Relaxed surfaces of HgS (P3221)

Miller indices refer to the conventional cell with roughly a = 4.1 Å, c = 9.5 Å. A slab's termination, or an adsorbate's site, needn't be the most stable one. Unless it was free, the lattice is the bulk crystal's, which may come from another functional.

A (10-10) slab (12 Hg and 12 S atoms), relaxed in r2SCAN+rVV10:
24
Lattice="4.1609 0 0 0 9.5335 0 0 0 28.4988" pbc="T T F"
S 3.097 1.678 6.994
Hg 1.505 0.171 7.88
Hg 3.105 3.162 8.805
S 0.09 8.019 8.759
Hg 1.567 6.443 9.717
S 3.094 4.8 10.505
S 1.017 1.61 10.693
Hg 3.602 9.512 11.425
S 2.125 7.936 12.43
Hg 1.13 3.2 12.451
Hg 3.6 6.364 13.437
S 1.033 4.78 14.222
S 3.113 1.576 14.277
Hg 1.52 9.525 15.061
Hg 3.211 3.156 16.048
S 0.045 7.953 16.069
Hg 1.521 6.377 17.074
S 3.098 4.746 17.806
S 1.014 1.556 17.994
Hg 3.648 9.446 18.782
Hg 1.025 3.193 19.693
S 2.17 7.87 19.74
Hg 3.585 6.185 20.619
S 1.016 4.678 21.505

A (11-20) slab (15 Hg and 15 S atoms), relaxed in r2SCAN+rVV10 with the first 12 atoms held:
30
Lattice="7.207 0 0 0 9.5335 0 0 0 25.6624" pbc="T T F"
S 0 1.589 11.231
S 5.378 4.767 12.223
S 1.829 7.945 12.223
Hg 3.603 6.356 12.351
Hg 6.209 0 12.704
Hg 0.998 3.178 12.704
S 3.603 1.589 13.311
S 1.774 4.767 14.304
S 5.433 7.945 14.304
Hg 0 6.356 14.431
Hg 2.606 0 14.784
Hg 4.601 3.178 14.784
S 0 1.589 7.03
Hg 6.319 0.076 8.573
Hg 0.888 3.102 8.573
S 3.603 1.589 9.176
S 1.728 4.756 10.044
S 5.479 7.955 10.044
Hg 0 6.356 10.146
Hg 2.682 0.046 10.718
Hg 4.525 3.132 10.718
S 0 1.589 15.516
S 5.34 4.729 16.405
S 1.867 7.982 16.405
Hg 3.603 6.356 16.559
Hg 0.864 3.281 16.935
Hg 6.343 9.43 16.935
Hg 0 6.356 18.42
S 1.756 4.795 18.501
S 5.451 7.916 18.501

A (10-12) slab (15 Hg and 15 S atoms), relaxed in r2SCAN+rVV10:
30
Lattice="4.1609 0 0 0 11.9511 0 0 0 26.6403" pbc="T T F"
S 0.816 2.723 6.404
Hg 3.602 4.532 7.075
S 2.11 6.304 7.534
Hg 3.493 8.212 7.772
Hg 3.919 1.355 7.974
S 0.91 9.959 7.951
S 2.941 0.462 9.923
Hg 1.025 10.096 10.318
Hg 1.565 2.334 10.47
S 0.018 4.139 10.488
Hg 1.475 6.015 10.599
S 3.083 7.731 10.952
S 1.03 10.324 12.7
Hg 3.592 0.095 13.093
S 2.138 1.991 13.32
Hg 3.187 7.967 13.32
Hg 3.592 3.888 13.547
S 1.03 5.61 13.94
S 3.083 8.202 15.688
Hg 1.475 9.919 16.041
Hg 1.565 1.649 16.17
S 0.018 11.795 16.152
Hg 1.025 5.838 16.322
S 2.941 3.521 16.717
Hg 3.919 2.628 18.667
S 0.91 5.975 18.689
Hg 3.493 7.722 18.869
S 2.11 9.63 19.106
Hg 3.602 11.402 19.566
S 0.816 1.26 20.237
